Relaxed structures: Rh7Ge

In Rh7Ge, a fraction x of the Ge atoms was replaced by Si. Every composition used one cell of 16 atoms with 2 of these sites, and the atoms and the lattice relaxed.

Rh7Ge (Pmm2), relaxed in r2SCAN (VASP):
{"group": "Pmm2", "cell": {"a": 4.376, "b": 5.424, "c": 4.666}, "sites": [["Ge", "1d", 0.5, 0.5, 0.6644], ["Rh", "1a", 0, 0, 0.0055], ["Rh", "1b", 0, 0.5, 0.0041], ["Rh", "1c", 0.5, 0, 0.6704], ["Rh", "2g", 0, 0.2474, 0.4986], ["Rh", "2h", 0.5, 0.2478, 0.1633]]}

Rh14SiGe (Fmm2), relaxed in PBEsol (GPAW):
{"group": "Fmm2", "cell": {"a": 8.692, "b": 10.778, "c": 9.283}, "sites": [["Ge", "4a", 0, 0, 0.1675], ["Rh", "8b", 0.25, 0.25, 0.4975], ["Rh", "8c", 0, 0.1246, 0.9172], ["Rh", "8c", 0, 0.1259, 0.4187], ["Rh", "8c", 0, 0.247, 0.665], ["Rh", "8d", 0.2468, 0, 0.4991], ["Rh", "16e", 0.2488, 0.1257, 0.7504], ["Si", "4a", 0, 0, 0.6677]]}

Rh7Si (Pmm2), relaxed in r2SCAN (VASP):
{"group": "Pmm2", "cell": {"a": 4.334, "b": 5.395, "c": 4.645}, "sites": [["Rh", "1a", 0, 0, 0.0082], ["Rh", "1b", 0, 0.5, 0.9974], ["Rh", "1c", 0.5, 0, 0.6707], ["Rh", "2g", 0, 0.2506, 0.5], ["Rh", "2h", 0.5, 0.252, 0.1636], ["Si", "1d", 0.5, 0.5, 0.6647]]}

Rh7Si (Pmm2), relaxed in PBEsol (GPAW):
{"group": "Pmm2", "cell": {"a": 4.326, "b": 5.378, "c": 4.631}, "sites": [["Rh", "1a", 0, 0, 0.0061], ["Rh", "1b", 0, 0.5, 0.9992], ["Rh", "1c", 0.5, 0, 0.6701], ["Rh", "2g", 0, 0.25, 0.5], ["Rh", "2h", 0.5, 0.2513, 0.164], ["Si", "1d", 0.5, 0.5, 0.6649]]}
